Relaxed structures: Pmmn Cu3Al(001) on Fm-3m ZrN(100)

4 cells of Cu3Al(001) on 8 of ZrN(100), with [1-10] along [011]; the film is strained by +2.2% and −3.5% in the plane and +0.6% along its normal. The learned potential PET-MAD placed the film on the substrate, for up to three pairs of terminations. DFT then relaxed up to 6 Å on each side of the interface, with the rest of the substrate held and the rest of the film rigid, and the same atoms of each slab alone.

The interface (24 Al, 72 Cu, 48 N and 48 Zr atoms), relaxed in r2SCAN+rVV10:
192
Lattice="-6.4773 0 0 -3.2387 -12.9546 0 0 0 40.32" pbc="T T F"
N -6.473 -9.715 7.328
N -3.234 -9.715 7.328
N -6.473 -6.476 7.328
N -3.234 -6.476 7.328
N -6.473 -3.238 7.328
N -3.234 -3.238 7.328
N -6.473 0.001 7.328
N -3.234 0.001 7.328
Zr -8.095 -11.335 7.531
Zr -4.856 -11.335 7.531
Zr -8.095 -8.096 7.531
Zr -4.856 -8.096 7.531
Zr -4.856 -4.857 7.531
Zr -1.618 -4.857 7.531
Zr -4.856 -1.619 7.531
Zr -1.618 -1.619 7.531
N -8.095 -11.336 9.683
N -4.856 -11.336 9.683
Zr -6.478 -9.717 9.716
Zr -3.239 -9.717 9.716
N -8.095 -8.097 9.683
N -4.856 -8.097 9.683
Zr -6.478 -6.478 9.716
Zr -3.239 -6.478 9.716
N -4.856 -4.859 9.683
N -1.617 -4.859 9.683
Zr -6.478 -3.24 9.716
Zr -3.239 -3.24 9.716
N -4.856 -1.62 9.683
N -1.617 -1.62 9.683
Zr -3.239 -0.001 9.716
Zr -0.001 -0.001 9.716
Zr -8.097 -11.335 11.992
Zr -4.858 -11.335 11.992
N -6.477 -9.716 11.992
N -3.239 -9.716 11.992
Zr -8.097 -8.097 11.992
Zr -4.858 -8.097 11.992
N -6.477 -6.477 11.992
N -3.239 -6.477 11.992
Zr -4.858 -4.858 11.992
Zr -1.619 -4.858 11.992
N -6.477 -3.239 11.992
N -3.239 -3.239 11.992
Zr -4.858 -1.619 11.992
Zr -1.619 -1.619 11.992
N -3.239 0 11.992
N 0 0 11.992
N -8.097 -11.335 14.283
N -4.858 -11.335 14.283
Zr -6.477 -9.716 14.283
Zr -3.239 -9.716 14.283
N -8.097 -8.097 14.283
N -4.858 -8.097 14.283
Zr -6.477 -6.477 14.283
Zr -3.239 -6.477 14.283
N -4.858 -4.858 14.283
N -1.619 -4.858 14.283
Zr -6.477 -3.239 14.283
Zr -3.239 -3.239 14.283
N -4.858 -1.619 14.283
N -1.619 -1.619 14.283
Zr -3.239 0 14.283
Zr 0 0 14.283
Zr -8.09 -11.329 16.573
Zr -4.877 -11.327 16.569
N -3.247 -9.71 16.631
Zr -8.092 -8.098 16.577
Zr -4.874 -8.094 16.572
Zr -4.851 -4.855 16.574
Zr -1.614 -4.854 16.568
Zr -4.856 -1.611 16.572
Zr -1.608 -1.613 16.572
N -6.48 -12.95 16.651
N -3.239 -12.947 16.659
N -6.483 -9.711 16.663
N -6.478 -6.474 16.662
N -3.236 -6.476 16.657
N -6.471 -3.233 16.658
N -3.232 -3.234 16.663
N -4.875 -8.078 18.745
N -1.597 -4.857 18.75
N -8.121 -11.304 18.756
N -4.868 -11.332 18.754
N -8.113 -8.107 18.824
N -4.839 -4.855 18.818
N -4.843 -1.624 18.753
N -1.607 -1.598 18.806
Zr -6.49 -12.943 18.934
Zr -3.256 -9.726 18.873
Zr -6.474 -6.48 18.946
Zr -3.228 -3.208 18.94
Zr -3.262 -12.931 18.956
Zr -3.22 -6.461 18.955
Zr -6.449 -3.24 18.953
Zr -6.48 -9.713 19.083
Cu -4.732 -4.992 20.93
Cu -2.081 -8.212 20.96
Cu -0.731 -1.788 21.25
Cu -6.306 -11.545 21.415
Cu -4.276 -9.912 21.428
Cu -5.102 -0.18 21.406
Cu -2.671 -3.437 21.538
Cu -6.667 -6.644 21.575
Cu -4.058 -12.344 21.947
Al -8.508 -10.637 21.897
Cu -6.48 -9.104 21.949
Al -4.386 -7.452 21.871
Cu -2.513 -5.868 21.887
Cu -4.937 -2.633 21.862
Al -6.864 -4.204 22.002
Al -2.894 -0.986 22.032
Al -7.844 -7.546 23.487
Al -3.807 -4.308 23.488
Al -6.169 -1.046 23.514
Cu -7.382 -12.334 23.597
Al -5.341 -10.732 23.566
Cu -3.323 -9.1 23.587
Cu -5.728 -5.861 23.633
Cu -1.686 -2.616 23.604
Cu -3.108 -11.526 24.24
Cu -5.554 -8.277 24.208
Cu -1.526 -5.069 24.179
Cu -3.94 -1.841 24.23
Cu -7.559 -9.914 24.263
Cu -3.516 -6.68 24.285
Cu -5.954 -3.432 24.299
Cu -1.894 -0.185 24.265
Cu -6.791 -6.686 25.739
Cu -2.726 -3.457 25.734
Cu -6.374 -11.54 25.772
Cu -4.348 -9.911 25.76
Cu -2.317 -8.306 25.76
Cu -4.747 -5.06 25.773
Cu -0.708 -1.816 25.769
Cu -5.156 -0.211 25.75
Cu -4.142 -12.346 26.504
Al -8.595 -10.727 26.517
Cu -6.571 -9.107 26.504
Al -4.547 -7.489 26.517
Cu -2.523 -5.869 26.504
Al -6.976 -4.25 26.517
Cu -4.952 -2.63 26.504
Al -2.928 -1.011 26.517
Cu -7.381 -12.347 28.002
Al -5.357 -10.727 27.989
Cu -3.332 -9.108 28.002
Al -7.786 -7.489 27.989
Cu -5.761 -5.87 28.002
Al -3.738 -4.25 27.989
Cu -1.713 -2.631 28.002
Al -6.167 -1.012 27.989
Cu -3.133 -11.538 28.721
Cu -7.58 -9.918 28.721
Cu -5.562 -8.299 28.721
Cu -3.531 -6.679 28.721
Cu -1.514 -5.061 28.721
Cu -5.96 -3.441 28.721
Cu -3.943 -1.822 28.721
Cu -1.912 -0.202 28.721
Cu -6.36 -11.53 30.21
Cu -4.349 -9.923 30.208
Cu -2.312 -8.292 30.21
Cu -6.778 -6.685 30.208
Cu -4.741 -5.053 30.21
Cu -2.73 -3.446 30.208
Cu -0.693 -1.814 30.21
Cu -5.159 -0.207 30.208
Cu -4.139 -12.348 30.902
Al -8.593 -10.727 30.915
Cu -6.569 -9.109 30.902
Al -4.544 -7.489 30.915
Cu -2.52 -5.87 30.902
Al -6.973 -4.25 30.915
Cu -4.949 -2.632 30.902
Al -2.925 -1.011 30.915
Cu -7.377 -12.348 32.455
Al -5.351 -10.726 32.528
Cu -3.329 -9.109 32.455
Al -7.78 -7.487 32.528
Cu -5.758 -5.871 32.455
Al -3.732 -4.249 32.528
Cu -1.71 -2.632 32.455
Al -6.161 -1.01 32.528
Cu -3.115 -11.532 33.078
Cu -7.59 -9.922 33.075
Cu -5.543 -8.293 33.078
Cu -3.542 -6.684 33.075
Cu -1.495 -5.055 33.078
Cu -5.971 -3.445 33.075
Cu -3.924 -1.816 33.078
Cu -1.923 -0.206 33.075

The strained slab of Pmmn Cu3Al(001) alone (24 Al and 72 Cu atoms), relaxed in r2SCAN+rVV10:
96
Lattice="-6.4773 0 0 -3.2387 -12.9546 0 0 0 25.6" pbc="T T F"
Cu -6.354 -11.504 6.893
Cu -4.357 -9.9 6.893
Cu -2.306 -8.266 6.893
Cu -6.786 -6.661 6.892
Cu -4.735 -5.027 6.893
Cu -2.737 -3.422 6.892
Cu -0.686 -1.788 6.893
Cu -5.166 -0.184 6.893
Cu -4.141 -12.321 7.516
Al -8.594 -10.702 7.469
Cu -6.57 -9.083 7.516
Al -4.546 -7.463 7.468
Cu -2.522 -5.844 7.516
Al -6.975 -4.225 7.468
Cu -4.951 -2.605 7.516
Al -2.926 -0.986 7.469
Cu -7.379 -12.321 9.096
Al -5.355 -10.702 9.052
Cu -3.331 -9.082 9.096
Al -7.784 -7.463 9.052
Cu -5.76 -5.844 9.095
Al -3.736 -4.224 9.052
Cu -1.711 -2.605 9.096
Al -6.165 -0.986 9.052
Cu -3.129 -11.51 9.807
Cu -7.581 -9.893 9.808
Cu -5.558 -8.271 9.807
Cu -3.533 -6.655 9.808
Cu -1.509 -5.033 9.807
Cu -5.962 -3.416 9.808
Cu -3.938 -1.794 9.807
Cu -1.913 -0.178 9.808
Cu -6.368 -11.512 11.292
Cu -4.341 -9.891 11.292
Cu -2.32 -8.273 11.292
Cu -6.77 -6.653 11.292
Cu -4.749 -5.035 11.292
Cu -2.722 -3.414 11.292
Cu -0.7 -1.796 11.292
Cu -5.151 -0.175 11.292
Cu -4.14 -12.321 12.05
Al -8.593 -10.702 12.064
Cu -6.569 -9.082 12.05
Al -4.545 -7.463 12.064
Cu -2.521 -5.843 12.05
Al -6.974 -4.224 12.064
Cu -4.95 -2.605 12.05
Al -2.926 -0.986 12.064
Cu -7.379 -12.321 13.549
Al -5.355 -10.702 13.536
Cu -3.33 -9.083 13.549
Al -7.784 -7.463 13.536
Cu -5.759 -5.844 13.549
Al -3.736 -4.224 13.536
Cu -1.711 -2.605 13.549
Al -6.165 -0.986 13.536
Cu -3.131 -11.512 14.268
Cu -7.578 -9.892 14.268
Cu -5.561 -8.274 14.268
Cu -3.529 -6.654 14.268
Cu -1.512 -5.035 14.268
Cu -5.958 -3.415 14.268
Cu -3.941 -1.796 14.268
Cu -1.91 -0.176 14.268
Cu -6.358 -11.505 15.757
Cu -4.347 -9.898 15.755
Cu -2.31 -8.266 15.757
Cu -6.776 -6.659 15.755
Cu -4.739 -5.027 15.757
Cu -2.728 -3.421 15.755
Cu -0.691 -1.789 15.757
Cu -5.157 -0.182 15.755
Cu -4.137 -12.322 16.449
Cu -6.567 -9.084 16.449
Cu -2.518 -5.845 16.449
Cu -4.947 -2.606 16.449
Al -8.591 -10.702 16.462
Al -4.542 -7.463 16.462
Al -6.971 -4.224 16.462
Al -2.923 -0.986 16.462
Cu -7.375 -12.322 18.002
Cu -3.327 -9.084 18.002
Cu -5.756 -5.845 18.002
Cu -1.708 -2.606 18.002
Al -5.349 -10.7 18.075
Al -7.778 -7.462 18.075
Al -3.73 -4.223 18.075
Al -6.159 -0.984 18.075
Cu -3.112 -11.507 18.625
Cu -7.589 -9.897 18.622
Cu -5.542 -8.268 18.625
Cu -3.54 -6.658 18.622
Cu -1.493 -5.029 18.625
Cu -5.969 -3.42 18.622
Cu -3.922 -1.79 18.625
Cu -1.921 -0.181 18.622

The interface (24 Al, 72 Cu, 48 N and 48 Zr atoms), relaxed in r2SCAN+rVV10:
192
Lattice="-6.4773 0 0 -3.2387 -12.9546 0 0 0 40.32" pbc="T T F"
N -6.473 -9.715 7.33
N -3.234 -9.715 7.33
N -6.473 -6.476 7.33
N -3.234 -6.476 7.33
N -6.473 -3.238 7.33
N -3.234 -3.238 7.33
N -6.473 0.001 7.33
N -3.234 0.001 7.33
Zr -8.095 -11.335 7.533
Zr -4.856 -11.335 7.533
Zr -8.095 -8.096 7.533
Zr -4.856 -8.096 7.533
Zr -4.856 -4.857 7.533
Zr -1.618 -4.857 7.533
Zr -4.856 -1.619 7.533
Zr -1.618 -1.619 7.533
N -8.095 -11.336 9.685
N -4.856 -11.336 9.685
Zr -6.478 -9.717 9.718
Zr -3.239 -9.717 9.718
N -8.095 -8.097 9.685
N -4.856 -8.097 9.685
Zr -6.478 -6.478 9.718
Zr -3.239 -6.478 9.718
N -4.856 -4.859 9.685
N -1.617 -4.859 9.685
Zr -6.478 -3.24 9.718
Zr -3.239 -3.24 9.718
N -4.856 -1.62 9.685
N -1.617 -1.62 9.685
Zr -3.239 -0.001 9.718
Zr -0.001 -0.001 9.718
Zr -8.097 -11.335 11.994
Zr -4.858 -11.335 11.994
N -6.477 -9.716 11.994
N -3.239 -9.716 11.994
Zr -8.097 -8.097 11.994
Zr -4.858 -8.097 11.994
N -6.477 -6.477 11.994
N -3.239 -6.477 11.994
Zr -4.858 -4.858 11.994
Zr -1.619 -4.858 11.994
N -6.477 -3.239 11.994
N -3.239 -3.239 11.994
Zr -4.858 -1.619 11.994
Zr -1.619 -1.619 11.994
N -3.239 0 11.994
N 0 0 11.994
N -8.097 -11.335 14.285
N -4.858 -11.335 14.285
Zr -6.477 -9.716 14.285
Zr -3.239 -9.716 14.285
N -8.097 -8.097 14.285
N -4.858 -8.097 14.285
Zr -6.477 -6.477 14.285
Zr -3.239 -6.477 14.285
N -4.858 -4.858 14.285
N -1.619 -4.858 14.285
Zr -6.477 -3.239 14.285
Zr -3.239 -3.239 14.285
N -4.858 -1.619 14.285
N -1.619 -1.619 14.285
Zr -3.239 0 14.285
Zr 0 0 14.285
Zr -8.098 -11.334 16.561
Zr -4.859 -11.334 16.591
N -6.471 -9.712 16.638
Zr -8.082 -8.092 16.595
Zr -4.834 -8.091 16.566
N -6.467 -6.473 16.626
Zr -4.838 -4.86 16.566
Zr -1.639 -4.854 16.566
N -6.488 -3.241 16.627
Zr -4.875 -1.621 16.594
Zr -1.644 -1.623 16.566
N -0.008 -0.002 16.638
N -3.23 -9.714 16.659
N -3.23 -6.48 16.651
N -3.248 -3.235 16.65
N -3.249 0 16.659
N -8.098 -11.333 18.727
N -4.819 -8.101 18.733
N -1.596 -4.871 18.747
N -4.882 -4.842 18.749
N -1.66 -1.611 18.733
Zr -3.27 -12.932 18.917
N -4.86 -11.333 18.903
Zr -6.45 -9.735 18.916
Zr -3.212 -9.688 18.941
N -8.042 -8.085 18.903
Zr -6.448 -6.437 18.876
Zr -6.508 -3.276 18.878
N -4.914 -1.627 18.9
Zr -3.267 -0.026 18.94
Zr -3.224 -6.466 19.006
Zr -3.255 -3.245 19
Al -4.867 -11.329 21.005
Al -7.554 -8.083 21.061
Al -5.427 -1.621 21.075
Cu -5.302 -6.469 21.404
Cu -1.198 -3.229 21.401
Al -3.252 -4.848 21.48
Cu -6.826 -12.925 21.556
Cu -2.917 -9.727 21.559
Cu -5.205 -8.924 21.818
Cu -1.3 -0.773 21.823
Cu -9.15 -12.183 21.867
Cu -7.068 -10.47 21.865
Cu -7.494 -5.711 21.912
Cu -5.487 -3.99 21.917
Cu -3.116 -7.263 21.97
Cu -3.382 -2.432 21.973
Cu -5.83 -12.092 23.528
Cu -3.915 -10.559 23.528
Cu -8.284 -8.864 23.513
Cu -6.316 -7.325 23.48
Cu -6.666 -2.372 23.481
Cu -4.696 -0.831 23.514
Cu -4.301 -5.661 23.551
Cu -2.201 -4.035 23.551
Al -8.11 -11.325 24.107
Cu -3.642 -12.943 24.237
Cu -6.1 -9.708 24.237
Al -4.081 -8.115 24.167
Cu -2.054 -6.457 24.201
Al -6.491 -4.848 24.204
Cu -4.451 -3.238 24.2
Al -2.422 -1.581 24.171
Cu -6.904 -12.935 25.711
Al -4.872 -11.325 25.748
Cu -2.839 -9.714 25.71
Al -7.302 -8.074 25.729
Cu -5.276 -6.479 25.728
Al -3.252 -4.848 25.747
Cu -1.228 -3.217 25.73
Al -5.68 -1.621 25.73
Cu -9.125 -12.134 26.476
Cu -7.095 -10.516 26.476
Cu -5.077 -8.896 26.476
Cu -3.047 -7.277 26.476
Cu -7.506 -5.657 26.476
Cu -5.476 -4.038 26.476
Cu -3.458 -2.418 26.476
Cu -1.427 -0.8 26.476
Cu -5.887 -12.134 27.943
Cu -3.857 -10.516 27.942
Cu -8.316 -8.896 27.943
Cu -6.286 -7.278 27.942
Cu -4.267 -5.657 27.943
Cu -2.238 -4.039 27.942
Cu -6.696 -2.418 27.943
Cu -4.667 -0.8 27.942
Cu -3.657 -12.945 28.668
Al -8.111 -11.325 28.663
Cu -6.086 -9.707 28.668
Al -4.062 -8.086 28.663
Cu -2.038 -6.468 28.668
Al -6.491 -4.848 28.663
Cu -4.467 -3.229 28.668
Al -2.443 -1.609 28.663
Cu -6.895 -12.945 30.18
Al -4.871 -11.325 30.16
Cu -2.847 -9.707 30.18
Al -7.3 -8.087 30.16
Cu -5.276 -6.468 30.18
Al -3.251 -4.848 30.16
Cu -1.227 -3.229 30.18
Al -5.68 -1.609 30.16
Cu -9.121 -12.135 30.869
Cu -7.097 -10.518 30.869
Cu -5.073 -8.896 30.869
Cu -3.049 -7.279 30.869
Cu -7.502 -5.658 30.869
Cu -5.478 -4.041 30.869
Cu -3.454 -2.419 30.869
Cu -1.429 -0.802 30.869
Cu -5.876 -12.135 32.411
Cu -3.861 -10.521 32.41
Cu -8.305 -8.896 32.411
Cu -6.29 -7.283 32.41
Cu -4.257 -5.657 32.411
Cu -2.241 -4.044 32.41
Cu -6.686 -2.419 32.411
Cu -4.67 -0.805 32.41
Cu -3.654 -12.948 33.025
Cu -6.083 -9.71 33.025
Cu -2.035 -6.471 33.025
Cu -4.464 -3.232 33.025
Al -8.108 -11.328 33.07
Al -4.06 -8.089 33.07
Al -6.489 -4.851 33.07
Al -2.441 -1.612 33.07

The strained slab of Pmmn Cu3Al(001) alone (24 Al and 72 Cu atoms), relaxed in r2SCAN+rVV10:
96
Lattice="-6.4773 0 0 -3.2387 -12.9546 0 0 0 25.6" pbc="T T F"
Cu -6.899 -12.938 6.938
Al -4.875 -11.319 6.87
Cu -2.851 -9.7 6.938
Al -7.304 -8.08 6.87
Cu -5.28 -6.461 6.938
Al -3.256 -4.842 6.87
Cu -1.231 -3.222 6.938
Al -5.685 -1.603 6.87
Cu -9.133 -12.132 7.545
Cu -7.095 -10.505 7.545
Cu -5.084 -8.894 7.545
Cu -3.047 -7.267 7.545
Cu -7.513 -5.655 7.545
Cu -5.476 -4.028 7.545
Cu -3.465 -2.416 7.545
Cu -1.427 -0.789 7.545
Cu -5.886 -12.126 9.083
Cu -3.865 -10.51 9.083
Cu -8.315 -8.888 9.083
Cu -6.294 -7.272 9.083
Cu -4.266 -5.649 9.083
Cu -2.245 -4.033 9.083
Cu -6.696 -2.411 9.083
Cu -4.674 -0.795 9.083
Cu -3.661 -12.938 9.796
Al -8.114 -11.318 9.809
Cu -6.09 -9.699 9.796
Al -4.066 -8.08 9.809
Cu -2.042 -6.46 9.796
Al -6.495 -4.841 9.809
Cu -4.471 -3.222 9.796
Al -2.446 -1.602 9.809
Cu -6.9 -12.938 11.315
Al -4.875 -11.318 11.311
Cu -2.851 -9.699 11.315
Al -7.305 -8.08 11.311
Cu -5.28 -6.46 11.315
Al -3.256 -4.841 11.311
Cu -1.232 -3.222 11.315
Al -5.685 -1.602 11.311
Cu -9.129 -12.127 12.066
Cu -7.099 -10.509 12.066
Cu -5.081 -8.889 12.066
Cu -3.051 -7.27 12.066
Cu -7.51 -5.65 12.066
Cu -5.48 -4.032 12.066
Cu -3.461 -2.411 12.066
Cu -1.431 -0.793 12.066
Cu -5.891 -12.127 13.534
Cu -3.861 -10.509 13.533
Cu -8.32 -8.889 13.534
Cu -6.29 -7.271 13.533
Cu -4.271 -5.65 13.534
Cu -2.242 -4.032 13.533
Cu -6.7 -2.411 13.534
Cu -4.671 -0.793 13.533
Cu -3.661 -12.938 14.258
Al -8.114 -11.318 14.254
Cu -6.09 -9.7 14.258
Al -4.066 -8.079 14.254
Cu -2.042 -6.461 14.258
Al -6.495 -4.841 14.254
Cu -4.471 -3.223 14.258
Al -2.447 -1.602 14.254
Al -4.875 -11.318 15.75
Al -7.304 -8.08 15.75
Al -3.255 -4.841 15.75
Al -5.684 -1.602 15.75
Cu -6.899 -12.938 15.77
Cu -2.85 -9.7 15.77
Cu -5.279 -6.461 15.77
Cu -1.231 -3.222 15.77
Cu -9.125 -12.128 16.459
Cu -7.101 -10.511 16.459
Cu -5.077 -8.889 16.459
Cu -3.053 -7.272 16.459
Cu -7.506 -5.651 16.459
Cu -5.482 -4.034 16.459
Cu -3.458 -2.412 16.459
Cu -1.433 -0.795 16.459
Cu -5.88 -12.128 18.002
Cu -3.865 -10.514 18.001
Cu -8.309 -8.889 18.002
Cu -6.294 -7.276 18.001
Cu -4.261 -5.65 18.002
Cu -2.245 -4.037 18.001
Cu -6.69 -2.412 18.002
Cu -4.674 -0.798 18.001
Cu -3.658 -12.941 18.615
Cu -6.087 -9.703 18.615
Cu -2.039 -6.464 18.615
Cu -4.468 -3.225 18.615
Al -8.112 -11.321 18.66
Al -4.064 -8.082 18.66
Al -6.493 -4.844 18.66
Al -2.445 -1.605 18.66
